Relaxed structures from a DFT study of B at the Σ9 (114)[1-10] symmetric tilt grain boundary in fcc Ir

They can include metastable forms and reference structures, such as a clean host or a free molecule. Learned potentials proposed many of the starting structures, and made any amorphous part.

A periodic cell (1 B and 200 Ir atoms), relaxed in r2SCAN with the first 36 atoms held:
201
Lattice="10.8752 0 0 5.4376 11.5349 0 0 0 23.2829" pbc="T T T"
Ir 4.758 9.458 0.509
Ir 7.477 9.458 0.509
Ir 10.196 9.458 0.509
Ir 12.914 9.458 0.509
Ir 3.399 4.571 0.567
Ir 6.117 4.571 0.567
Ir 8.836 4.571 0.567
Ir 11.555 4.571 0.567
Ir 0.68 0.226 0.78
Ir 3.399 0.226 0.78
Ir 6.117 0.226 0.78
Ir 8.836 0.226 0.78
Ir 6.117 7.232 1.702
Ir 8.836 7.232 1.702
Ir 11.555 7.232 1.702
Ir 14.274 7.232 1.702
Ir 2.039 2.496 1.785
Ir 4.758 2.496 1.785
Ir 7.477 2.496 1.785
Ir 10.196 2.496 1.785
Ir 4.758 4.405 21.476
Ir 7.477 4.405 21.476
Ir 10.196 4.405 21.476
Ir 12.914 4.405 21.476
Ir 6.117 8.802 21.663
Ir 8.836 8.802 21.663
Ir 11.555 8.802 21.663
Ir 14.274 8.802 21.663
Ir 2.039 1.825 22.407
Ir 4.758 1.825 22.407
Ir 7.477 1.825 22.407
Ir 10.196 1.825 22.407
Ir 4.758 6.691 22.827
Ir 7.477 6.691 22.827
Ir 10.196 6.691 22.827
Ir 12.914 6.691 22.827
Ir 6.118 9.686 2.722
Ir 8.836 9.686 2.722
Ir 11.556 9.687 2.721
Ir 14.276 9.686 2.722
Ir 4.758 5.181 2.877
Ir 7.478 5.181 2.877
Ir 10.196 5.182 2.877
Ir 12.915 5.181 2.876
Ir 0.679 0.709 3.382
Ir 3.398 0.709 3.381
Ir 6.117 0.709 3.38
Ir 8.835 0.709 3.381
Ir 4.759 7.757 3.959
Ir 7.477 7.757 3.959
Ir 10.196 7.756 3.958
Ir 12.915 7.756 3.958
Ir 3.399 3.261 4.176
Ir 6.119 3.261 4.177
Ir 8.838 3.261 4.176
Ir 11.556 3.261 4.176
Ir 7.479 10.371 4.884
Ir 10.197 10.37 4.885
Ir 12.915 10.37 4.885
Ir 15.633 10.371 4.884
Ir 3.398 5.826 5.196
Ir 6.118 5.825 5.197
Ir 8.837 5.826 5.196
Ir 11.555 5.826 5.195
Ir 2.04 1.355 5.619
Ir 4.759 1.357 5.613
Ir 7.478 1.356 5.614
Ir 10.197 1.356 5.619
Ir 6.118 8.436 6.203
Ir 8.837 8.435 6.203
Ir 11.556 8.433 6.202
Ir 14.275 8.435 6.203
Ir 2.037 3.879 6.457
Ir 4.756 3.878 6.455
Ir 7.478 3.878 6.456
Ir 10.197 3.879 6.457
Ir 6.119 10.954 7.142
Ir 8.834 10.957 7.141
Ir 11.557 10.955 7.136
Ir 14.279 10.956 7.141
Ir 4.759 6.505 7.475
Ir 7.478 6.505 7.474
Ir 10.197 6.507 7.475
Ir 12.915 6.507 7.475
Ir 3.402 1.934 7.898
Ir 6.118 1.929 7.896
Ir 8.833 1.934 7.898
Ir 11.555 1.931 7.901
Ir 4.759 9.025 8.508
Ir 7.478 9.024 8.508
Ir 10.196 9.028 8.509
Ir 12.915 9.028 8.509
Ir 3.397 4.567 8.627
Ir 6.117 4.562 8.627
Ir 8.837 4.567 8.628
Ir 11.555 4.572 8.631
Ir 4.761 0.075 9.446
Ir 7.479 0.075 9.447
Ir 2.045 0.066 9.465
Ir 10.196 0.066 9.465
Ir 3.398 7.092 9.802
Ir 6.118 7.091 9.801
Ir 8.838 7.092 9.802
Ir 11.556 7.111 9.815
Ir 2.044 2.724 10.002
Ir 4.766 2.723 10.005
Ir 7.47 2.723 10.005
Ir 10.191 2.724 10.002
Ir 6.12 9.63 10.778
Ir 8.852 9.638 10.77
Ir 14.263 9.638 10.771
Ir 11.557 9.686 10.758
Ir 3.402 4.839 11.184
Ir 6.118 4.84 11.183
Ir 8.834 4.839 11.183
Ir 11.555 4.841 11.185
Ir 6.117 2.115 12.167
Ir 3.433 2.2 12.16
Ir 8.802 2.2 12.16
Ir 11.555 2.258 12.155
Ir 4.756 7.006 12.164
Ir 7.478 7.006 12.164
Ir 10.196 6.973 12.188
Ir 12.915 6.973 12.187
Ir 7.528 11.436 12.215
Ir 15.586 11.437 12.214
Ir 10.19 11.333 12.372
Ir 12.923 11.332 12.372
Ir 2.046 4.339 13.361
Ir 4.762 4.327 13.357
Ir 7.474 4.327 13.357
Ir 10.189 4.339 13.361
Ir 11.555 9.086 13.409
Ir 6.117 8.918 13.511
Ir 8.847 9.015 13.459
Ir 14.262 9.014 13.46
B 0.681 0.256 13.745
Ir 2.056 1.858 14.36
Ir 4.751 1.851 14.369
Ir 7.483 1.851 14.369
Ir 10.178 1.858 14.36
Ir 3.399 6.382 14.513
Ir 6.117 6.37 14.521
Ir 8.835 6.383 14.513
Ir 11.555 6.381 14.517
Ir 7.502 10.791 15
Ir 10.187 10.831 15.013
Ir 12.924 10.832 15.012
Ir 15.609 10.791 14.999
Ir 3.406 3.797 15.621
Ir 6.117 3.782 15.608
Ir 8.828 3.797 15.621
Ir 11.555 3.791 15.617
Ir 4.755 8.286 15.839
Ir 7.479 8.285 15.839
Ir 10.196 8.282 15.832
Ir 12.913 8.282 15.832
Ir 3.408 1.168 16.541
Ir 6.117 1.159 16.534
Ir 8.826 1.168 16.541
Ir 0.679 1.183 16.564
Ir 4.761 5.709 16.849
Ir 7.475 5.709 16.848
Ir 10.197 5.709 16.844
Ir 12.914 5.709 16.845
Ir 6.118 10.182 17.289
Ir 8.844 10.186 17.293
Ir 11.556 10.175 17.259
Ir 14.266 10.186 17.293
Ir 2.042 3.101 17.856
Ir 4.76 3.098 17.856
Ir 7.475 3.098 17.856
Ir 10.193 3.102 17.856
Ir 6.117 7.645 18.105
Ir 8.836 7.651 18.107
Ir 11.554 7.651 18.107
Ir 14.273 7.651 18.107
Ir 2.042 0.572 18.783
Ir 4.759 0.567 18.783
Ir 7.476 0.567 18.784
Ir 10.194 0.572 18.783
Ir 3.4 5.022 19.13
Ir 6.117 5.018 19.135
Ir 8.835 5.022 19.13
Ir 11.555 5.024 19.128
Ir 4.759 9.588 19.547
Ir 7.476 9.587 19.547
Ir 10.199 9.581 19.548
Ir 12.911 9.582 19.548
Ir 3.398 2.495 20.164
Ir 6.116 2.493 20.166
Ir 8.835 2.495 20.164
Ir 11.554 2.494 20.164
Ir 4.757 6.962 20.28
Ir 7.477 6.962 20.28
Ir 10.195 6.954 20.283
Ir 12.914 6.954 20.283
Ir 6.117 11.44 21.088
Ir 8.838 11.439 21.088
Ir 11.555 11.44 21.09
Ir 14.273 11.439 21.088

A periodic cell (1 B and 200 Ir atoms), relaxed in r2SCAN with the first 36 atoms held:
201
Lattice="10.8752 0 0 5.4376 11.5349 0 0 0 23.2829" pbc="T T T"
Ir 4.758 9.458 0.509
Ir 7.477 9.458 0.509
Ir 10.196 9.458 0.509
Ir 12.914 9.458 0.509
Ir 3.399 4.571 0.567
Ir 6.117 4.571 0.567
Ir 8.836 4.571 0.567
Ir 11.555 4.571 0.567
Ir 0.68 0.226 0.78
Ir 3.399 0.226 0.78
Ir 6.117 0.226 0.78
Ir 8.836 0.226 0.78
Ir 6.117 7.232 1.702
Ir 8.836 7.232 1.702
Ir 11.555 7.232 1.702
Ir 14.274 7.232 1.702
Ir 2.039 2.496 1.785
Ir 4.758 2.496 1.785
Ir 7.477 2.496 1.785
Ir 10.196 2.496 1.785
Ir 4.758 4.405 21.476
Ir 7.477 4.405 21.476
Ir 10.196 4.405 21.476
Ir 12.914 4.405 21.476
Ir 6.117 8.802 21.663
Ir 8.836 8.802 21.663
Ir 11.555 8.802 21.663
Ir 14.274 8.802 21.663
Ir 2.039 1.825 22.407
Ir 4.758 1.825 22.407
Ir 7.477 1.825 22.407
Ir 10.196 1.825 22.407
Ir 4.758 6.691 22.827
Ir 7.477 6.691 22.827
Ir 10.196 6.691 22.827
Ir 12.914 6.691 22.827
Ir 6.117 9.694 2.715
Ir 8.838 9.694 2.715
Ir 11.557 9.693 2.715
Ir 14.274 9.693 2.715
Ir 4.759 5.189 2.879
Ir 7.478 5.192 2.879
Ir 10.196 5.189 2.879
Ir 12.915 5.188 2.879
Ir 0.678 0.718 3.378
Ir 3.399 0.718 3.378
Ir 6.118 0.717 3.379
Ir 8.834 0.718 3.38
Ir 4.759 7.768 3.956
Ir 7.477 7.771 3.955
Ir 10.196 7.768 3.956
Ir 12.915 7.766 3.957
Ir 3.4 3.271 4.174
Ir 6.119 3.271 4.173
Ir 8.836 3.271 4.173
Ir 11.556 3.272 4.174
Ir 7.478 10.382 4.874
Ir 10.206 10.379 4.868
Ir 12.915 10.381 4.883
Ir 15.625 10.378 4.868
Ir 3.4 5.842 5.199
Ir 6.119 5.842 5.2
Ir 8.835 5.842 5.201
Ir 11.554 5.842 5.2
Ir 2.041 1.368 5.612
Ir 4.761 1.365 5.617
Ir 7.478 1.368 5.613
Ir 10.196 1.365 5.617
Ir 6.117 8.446 6.201
Ir 8.838 8.446 6.2
Ir 11.557 8.445 6.201
Ir 14.273 8.445 6.201
Ir 2.039 3.898 6.453
Ir 4.761 3.894 6.451
Ir 7.476 3.889 6.451
Ir 10.192 3.894 6.451
Ir 6.105 10.975 7.095
Ir 8.852 10.975 7.095
Ir 11.557 10.969 7.128
Ir 14.274 10.969 7.127
Ir 4.764 6.529 7.479
Ir 7.478 6.524 7.482
Ir 10.191 6.529 7.48
Ir 12.915 6.529 7.482
Ir 3.411 1.968 7.88
Ir 6.122 1.951 7.896
Ir 8.832 1.951 7.896
Ir 11.544 1.969 7.88
Ir 4.757 9.047 8.509
Ir 7.477 9.046 8.504
Ir 10.197 9.047 8.508
Ir 12.915 9.042 8.513
Ir 3.407 4.597 8.618
Ir 6.12 4.583 8.629
Ir 8.834 4.583 8.628
Ir 11.547 4.596 8.618
Ir 2.042 0.022 9.326
Ir 4.765 0.09 9.418
Ir 7.48 0.091 9.433
Ir 10.194 0.09 9.418
Ir 3.402 7.129 9.83
Ir 6.119 7.129 9.826
Ir 8.836 7.129 9.826
Ir 11.553 7.129 9.831
Ir 4.773 2.743 10.007
Ir 7.477 2.734 10.018
Ir 10.182 2.743 10.007
Ir 2.039 2.798 10.009
Ir 6.111 9.684 10.774
Ir 8.847 9.684 10.775
Ir 11.557 9.704 10.763
Ir 14.276 9.705 10.764
B 2.039 1.007 11.104
Ir 6.122 4.846 11.183
Ir 8.833 4.846 11.183
Ir 3.405 4.853 11.181
Ir 11.551 4.853 11.181
Ir 6.113 2.083 12.154
Ir 8.841 2.083 12.154
Ir 3.432 2.161 12.192
Ir 11.521 2.161 12.192
Ir 4.76 6.954 12.212
Ir 7.477 6.976 12.199
Ir 10.196 6.955 12.211
Ir 12.915 6.971 12.206
Ir 10.218 11.29 12.431
Ir 12.916 11.318 12.408
Ir 15.616 11.289 12.432
Ir 7.479 11.128 12.57
Ir 2.04 4.317 13.358
Ir 4.773 4.338 13.358
Ir 7.478 4.311 13.351
Ir 10.183 4.338 13.358
Ir 11.556 9.039 13.441
Ir 14.274 9.038 13.441
Ir 6.106 8.995 13.487
Ir 8.85 8.994 13.49
Ir 2.039 1.842 14.388
Ir 4.762 1.837 14.368
Ir 7.477 1.839 14.366
Ir 10.191 1.837 14.368
Ir 3.397 6.359 14.528
Ir 6.123 6.365 14.534
Ir 8.832 6.365 14.534
Ir 11.558 6.359 14.528
Ir 10.2 10.822 15.04
Ir 12.916 10.82 15.028
Ir 15.631 10.822 15.04
Ir 7.478 10.836 15.117
Ir 3.402 3.771 15.608
Ir 6.119 3.765 15.608
Ir 8.834 3.766 15.608
Ir 11.552 3.772 15.608
Ir 4.757 8.271 15.837
Ir 7.477 8.266 15.849
Ir 10.198 8.27 15.838
Ir 12.915 8.269 15.83
Ir 0.675 1.161 16.547
Ir 3.403 1.161 16.547
Ir 6.123 1.156 16.544
Ir 8.831 1.156 16.544
Ir 4.758 5.695 16.85
Ir 10.197 5.695 16.85
Ir 12.915 5.697 16.848
Ir 7.477 5.693 16.852
Ir 6.109 10.17 17.291
Ir 8.845 10.17 17.291
Ir 11.557 10.169 17.273
Ir 14.273 10.17 17.273
Ir 2.039 3.096 17.858
Ir 4.761 3.096 17.857
Ir 7.477 3.096 17.856
Ir 10.193 3.096 17.858
Ir 6.115 7.64 18.112
Ir 8.837 7.641 18.112
Ir 11.556 7.639 18.108
Ir 14.272 7.64 18.107
Ir 2.039 0.566 18.791
Ir 4.76 0.566 18.79
Ir 7.477 0.566 18.796
Ir 10.194 0.566 18.79
Ir 3.399 5.015 19.133
Ir 6.118 5.017 19.136
Ir 8.836 5.017 19.136
Ir 11.555 5.015 19.133
Ir 12.915 9.578 19.548
Ir 4.754 9.581 19.554
Ir 7.477 9.582 19.553
Ir 10.2 9.581 19.554
Ir 3.397 2.491 20.164
Ir 6.116 2.491 20.166
Ir 8.836 2.492 20.166
Ir 11.554 2.491 20.164
Ir 4.755 6.954 20.283
Ir 7.476 6.956 20.283
Ir 10.197 6.955 20.283
Ir 12.914 6.951 20.284
Ir 6.117 11.437 21.091
Ir 8.837 11.437 21.091
Ir 11.556 11.436 21.089
Ir 14.273 11.437 21.09

A periodic cell (1 B and 199 Ir atoms), relaxed in r2SCAN with the first 36 atoms held:
200
Lattice="10.8752 0 0 5.4376 11.5349 0 0 0 23.2829" pbc="T T T"
Ir 4.758 9.458 0.509
Ir 7.477 9.458 0.509
Ir 10.196 9.458 0.509
Ir 12.914 9.458 0.509
Ir 3.399 4.571 0.567
Ir 6.117 4.571 0.567
Ir 8.836 4.571 0.567
Ir 11.555 4.571 0.567
Ir 0.68 0.226 0.78
Ir 3.399 0.226 0.78
Ir 6.117 0.226 0.78
Ir 8.836 0.226 0.78
Ir 6.117 7.232 1.702
Ir 8.836 7.232 1.702
Ir 11.555 7.232 1.702
Ir 14.274 7.232 1.702
Ir 2.039 2.496 1.785
Ir 4.758 2.496 1.785
Ir 7.477 2.496 1.785
Ir 10.196 2.496 1.785
Ir 4.758 4.405 21.476
Ir 7.477 4.405 21.476
Ir 10.196 4.405 21.476
Ir 12.914 4.405 21.476
Ir 6.117 8.802 21.663
Ir 8.836 8.802 21.663
Ir 11.555 8.802 21.663
Ir 14.274 8.802 21.663
Ir 2.039 1.825 22.407
Ir 4.758 1.825 22.407
Ir 7.477 1.825 22.407
Ir 10.196 1.825 22.407
Ir 4.758 6.691 22.827
Ir 7.477 6.691 22.827
Ir 10.196 6.691 22.827
Ir 12.914 6.691 22.827
Ir 6.119 9.686 2.727
Ir 8.836 9.687 2.727
Ir 11.556 9.687 2.73
Ir 14.276 9.687 2.728
Ir 4.758 5.18 2.884
Ir 7.478 5.18 2.884
Ir 10.197 5.178 2.882
Ir 12.914 5.178 2.882
Ir 0.679 0.712 3.388
Ir 3.396 0.712 3.393
Ir 6.116 0.714 3.394
Ir 8.837 0.712 3.392
Ir 4.758 7.757 3.966
Ir 7.478 7.756 3.966
Ir 10.196 7.755 3.967
Ir 12.916 7.756 3.967
Ir 3.399 3.262 4.19
Ir 6.119 3.263 4.189
Ir 8.838 3.262 4.19
Ir 11.556 3.261 4.193
Ir 7.477 10.37 4.896
Ir 10.199 10.37 4.891
Ir 12.913 10.37 4.89
Ir 15.635 10.37 4.896
Ir 3.397 5.822 5.205
Ir 6.118 5.82 5.205
Ir 8.839 5.822 5.205
Ir 11.556 5.824 5.204
Ir 2.038 1.355 5.641
Ir 4.752 1.353 5.645
Ir 7.485 1.353 5.646
Ir 10.2 1.355 5.641
Ir 6.118 8.422 6.221
Ir 8.838 8.432 6.218
Ir 11.556 8.434 6.219
Ir 14.274 8.432 6.218
Ir 2.034 3.879 6.481
Ir 4.754 3.875 6.474
Ir 7.482 3.875 6.474
Ir 10.2 3.879 6.48
Ir 6.119 10.956 7.146
Ir 8.838 10.961 7.142
Ir 14.275 10.961 7.142
Ir 11.557 10.958 7.151
Ir 4.753 6.498 7.486
Ir 7.484 6.498 7.486
Ir 10.203 6.5 7.487
Ir 12.909 6.499 7.488
Ir 3.39 1.94 7.934
Ir 6.118 1.925 7.928
Ir 8.847 1.941 7.933
Ir 11.556 1.944 7.934
Ir 4.756 9.037 8.522
Ir 7.48 9.037 8.522
Ir 10.196 9.038 8.528
Ir 12.915 9.037 8.528
Ir 3.391 4.566 8.649
Ir 6.117 4.559 8.644
Ir 8.844 4.566 8.649
Ir 11.555 4.543 8.676
Ir 2.035 0.048 9.52
Ir 10.205 0.049 9.518
Ir 4.751 0.072 9.47
Ir 7.49 0.072 9.469
Ir 3.395 7.097 9.805
Ir 6.118 7.088 9.794
Ir 8.842 7.097 9.805
Ir 11.556 7.115 9.816
Ir 4.75 2.733 10.021
Ir 7.486 2.732 10.021
Ir 2.003 2.697 10.136
Ir 10.233 2.696 10.137
Ir 6.119 9.569 10.836
Ir 8.845 9.642 10.811
Ir 14.27 9.642 10.811
Ir 11.558 9.681 10.793
B 0.682 1.028 10.987
Ir 3.391 4.855 11.196
Ir 6.118 4.863 11.195
Ir 8.845 4.855 11.196
Ir 11.556 4.868 11.209
Ir 3.464 2.137 12.176
Ir 6.117 2.089 12.159
Ir 8.77 2.141 12.177
Ir 4.758 7.046 12.164
Ir 7.478 7.043 12.166
Ir 10.194 7.021 12.179
Ir 12.917 7.021 12.179
Ir 7.457 11.43 12.336
Ir 15.657 11.434 12.334
Ir 10.176 11.318 12.402
Ir 12.938 11.318 12.403
Ir 4.757 4.309 13.348
Ir 7.479 4.309 13.348
Ir 10.207 4.311 13.326
Ir 12.906 4.313 13.328
Ir 6.118 9.035 13.504
Ir 8.849 9.039 13.501
Ir 14.263 9.036 13.503
Ir 11.556 9.053 13.463
Ir 2.003 1.843 14.282
Ir 10.232 1.842 14.282
Ir 4.764 1.851 14.38
Ir 7.47 1.851 14.38
Ir 3.404 6.364 14.506
Ir 6.117 6.37 14.5
Ir 8.832 6.364 14.506
Ir 11.556 6.36 14.505
Ir 7.47 10.846 14.989
Ir 10.193 10.841 15.024
Ir 12.919 10.841 15.024
Ir 15.642 10.846 14.988
Ir 3.391 3.77 15.587
Ir 6.118 3.782 15.6
Ir 8.844 3.77 15.586
Ir 11.555 3.754 15.563
Ir 4.752 8.279 15.811
Ir 7.483 8.279 15.81
Ir 10.198 8.276 15.821
Ir 12.912 8.276 15.822
Ir 0.679 1.176 16.506
Ir 3.381 1.175 16.506
Ir 6.117 1.165 16.543
Ir 8.854 1.176 16.507
Ir 4.755 5.702 16.834
Ir 7.48 5.702 16.834
Ir 10.198 5.699 16.83
Ir 12.912 5.699 16.83
Ir 6.118 10.181 17.257
Ir 8.829 10.181 17.256
Ir 11.556 10.175 17.26
Ir 14.282 10.18 17.254
Ir 2.038 3.102 17.843
Ir 4.757 3.104 17.849
Ir 7.479 3.104 17.85
Ir 10.198 3.102 17.843
Ir 6.117 7.644 18.093
Ir 8.837 7.647 18.098
Ir 11.555 7.646 18.099
Ir 14.272 7.647 18.098
Ir 2.034 0.568 18.768
Ir 4.746 0.57 18.755
Ir 7.489 0.571 18.755
Ir 10.202 0.568 18.767
Ir 3.397 5.023 19.121
Ir 6.117 5.024 19.123
Ir 8.838 5.024 19.121
Ir 11.555 5.024 19.119
Ir 4.758 9.578 19.535
Ir 7.476 9.577 19.536
Ir 10.194 9.585 19.54
Ir 12.916 9.585 19.539
Ir 3.396 2.494 20.156
Ir 6.117 2.492 20.155
Ir 8.837 2.494 20.156
Ir 11.554 2.493 20.155
Ir 4.758 6.957 20.277
Ir 7.476 6.957 20.277
Ir 10.195 6.957 20.279
Ir 12.914 6.956 20.279
Ir 6.118 11.44 21.08
Ir 8.834 11.441 21.07
Ir 11.555 11.442 21.072
Ir 14.276 11.441 21.069

A slab (1 B and 200 Ir atoms), relaxed in r2SCAN with the first 36 atoms held:
201
Lattice="10.8752 0 0 5.4376 11.5349 0 0 0 35.73" pbc="T T F"
Ir 2.04 4.224 15.573
Ir 4.759 4.224 15.573
Ir 7.477 4.224 15.573
Ir 10.196 4.224 15.573
Ir 6.118 8.422 16.151
Ir 8.837 8.422 16.151
Ir 11.555 8.422 16.151
Ir 14.274 8.422 16.151
Ir 2.04 1.862 16.715
Ir 4.759 1.862 16.715
Ir 7.477 1.862 16.715
Ir 10.196 1.862 16.715
Ir 4.759 6.303 17.214
Ir 7.477 6.303 17.214
Ir 10.196 6.303 17.214
Ir 12.915 6.303 17.214
Ir 4.759 9.906 17.844
Ir 7.477 9.906 17.844
Ir 10.196 9.906 17.844
Ir 12.915 9.906 17.844
Ir 3.399 4.138 17.882
Ir 6.118 4.138 17.882
Ir 8.837 4.138 17.882
Ir 11.555 4.138 17.882
Ir 0.68 0.536 18.513
Ir 3.399 0.536 18.513
Ir 6.118 0.536 18.513
Ir 8.837 0.536 18.513
Ir 6.118 7.629 19.012
Ir 8.837 7.629 19.012
Ir 11.555 7.629 19.012
Ir 14.274 7.629 19.012
Ir 2.04 2.655 19.575
Ir 4.759 2.655 19.575
Ir 7.477 2.655 19.575
Ir 10.196 2.655 19.575
Ir 3.401 1.842 6.5
Ir 6.12 1.842 6.5
Ir 8.838 1.842 6.5
Ir 11.557 1.842 6.5
Ir 7.48 11.047 7.016
Ir 10.199 11.047 7.016
Ir 12.918 11.047 7.016
Ir 15.636 11.047 7.016
Ir 2.041 4.011 7.608
Ir 4.76 4.011 7.608
Ir 7.479 4.011 7.608
Ir 10.198 4.011 7.608
Ir 6.119 8.862 7.997
Ir 8.838 8.862 7.997
Ir 11.557 8.862 7.997
Ir 14.276 8.862 7.997
Ir 2.04 1.548 8.662
Ir 4.759 1.548 8.663
Ir 7.478 1.548 8.663
Ir 10.197 1.548 8.662
Ir 3.401 6.06 8.78
Ir 6.12 6.06 8.78
Ir 8.839 6.06 8.78
Ir 11.558 6.06 8.78
Ir 7.479 10.556 9.517
Ir 10.198 10.556 9.517
Ir 12.916 10.556 9.517
Ir 15.635 10.556 9.517
Ir 3.4 3.507 9.859
Ir 6.119 3.507 9.859
Ir 8.838 3.507 9.859
Ir 11.556 3.507 9.859
Ir 4.759 7.958 10.163
Ir 7.477 7.958 10.163
Ir 10.196 7.958 10.163
Ir 12.915 7.958 10.163
Ir 0.681 0.902 10.874
Ir 3.4 0.902 10.874
Ir 6.119 0.902 10.874
Ir 8.838 0.902 10.874
Ir 4.759 5.462 11.095
Ir 7.477 5.462 11.095
Ir 10.196 5.462 11.095
Ir 12.915 5.462 11.095
Ir 6.119 9.915 11.723
Ir 8.837 9.915 11.723
Ir 11.556 9.915 11.723
Ir 14.275 9.915 11.723
Ir 2.041 2.856 12.109
Ir 4.759 2.855 12.109
Ir 7.478 2.855 12.109
Ir 10.197 2.856 12.109
Ir 6.119 7.391 12.469
Ir 8.837 7.391 12.469
Ir 11.556 7.39 12.469
Ir 14.275 7.391 12.469
Ir 2.041 0.29 13.168
Ir 4.759 0.29 13.168
Ir 7.478 0.29 13.168
Ir 10.197 0.29 13.168
Ir 3.399 4.801 13.339
Ir 6.118 4.801 13.339
Ir 8.837 4.801 13.339
Ir 11.556 4.8 13.339
Ir 4.759 9.324 14.005
Ir 7.478 9.324 14.005
Ir 10.197 9.324 14.005
Ir 12.916 9.324 14.005
Ir 3.4 2.228 14.402
Ir 6.118 2.228 14.401
Ir 8.837 2.228 14.402
Ir 11.556 2.228 14.402
Ir 4.759 6.699 14.642
Ir 7.478 6.699 14.642
Ir 10.196 6.699 14.642
Ir 12.915 6.699 14.642
Ir 6.117 11.208 15.567
Ir 8.836 11.208 15.567
Ir 11.555 11.209 15.568
Ir 14.274 11.209 15.567
Ir 4.758 5.441 20.164
Ir 7.477 5.441 20.165
Ir 10.195 5.438 20.159
Ir 12.915 5.439 20.158
Ir 6.118 9.986 20.151
Ir 8.834 9.986 20.153
Ir 11.555 9.986 20.156
Ir 14.276 9.986 20.153
Ir 0.681 0.93 21.084
Ir 3.402 0.93 21.084
Ir 6.119 0.932 21.084
Ir 8.834 0.93 21.084
Ir 4.759 7.995 21.328
Ir 7.478 7.995 21.328
Ir 10.196 7.989 21.327
Ir 12.916 7.989 21.327
Ir 3.4 3.556 21.721
Ir 6.118 3.558 21.72
Ir 8.837 3.556 21.721
Ir 11.556 3.555 21.722
Ir 7.478 10.565 22.382
Ir 10.201 10.563 22.379
Ir 12.91 10.563 22.379
Ir 15.633 10.565 22.382
Ir 3.401 6.054 22.563
Ir 6.119 6.054 22.56
Ir 8.837 6.054 22.563
Ir 11.556 6.055 22.561
Ir 2.041 1.618 23.263
Ir 4.76 1.619 23.258
Ir 7.478 1.619 23.258
Ir 10.197 1.617 23.263
Ir 6.119 8.62 23.627
Ir 8.839 8.624 23.621
Ir 11.556 8.623 23.62
Ir 14.274 8.624 23.621
Ir 2.038 4.141 24.015
Ir 4.758 4.142 24.009
Ir 7.479 4.141 24.009
Ir 10.199 4.141 24.015
Ir 6.119 11.214 24.61
Ir 8.839 11.225 24.611
Ir 11.556 11.225 24.628
Ir 14.273 11.224 24.612
Ir 4.764 6.671 24.851
Ir 7.474 6.671 24.851
Ir 10.196 6.667 24.853
Ir 12.917 6.667 24.853
Ir 3.42 2.2 25.547
Ir 8.817 2.199 25.547
Ir 11.556 2.214 25.519
Ir 6.119 2.182 25.576
Ir 4.758 9.292 25.88
Ir 7.479 9.292 25.88
Ir 10.197 9.275 25.87
Ir 12.916 9.275 25.87
Ir 3.397 4.797 26.211
Ir 6.119 4.788 26.216
Ir 8.842 4.797 26.211
Ir 11.557 4.801 26.224
Ir 4.758 0.286 26.936
Ir 7.482 0.286 26.936
Ir 2.087 0.257 27.009
Ir 10.153 0.258 27.01
Ir 6.119 7.311 27.058
Ir 8.837 7.316 27.063
Ir 11.556 7.323 27.061
Ir 14.276 7.316 27.063
Ir 4.76 3.102 27.732
Ir 7.479 3.102 27.732
Ir 2.071 3.091 27.791
Ir 10.168 3.091 27.79
B 11.558 1.513 27.866
Ir 8.857 9.761 28.138
Ir 11.557 9.773 28.126
Ir 14.258 9.761 28.138
Ir 6.12 9.723 28.152
Ir 3.408 5.29 28.721
Ir 6.121 5.281 28.718
Ir 8.832 5.29 28.721
Ir 11.558 5.316 28.719
Ir 4.758 7.6 29.233
Ir 7.481 7.601 29.233
Ir 10.197 7.601 29.236
Ir 12.917 7.602 29.235
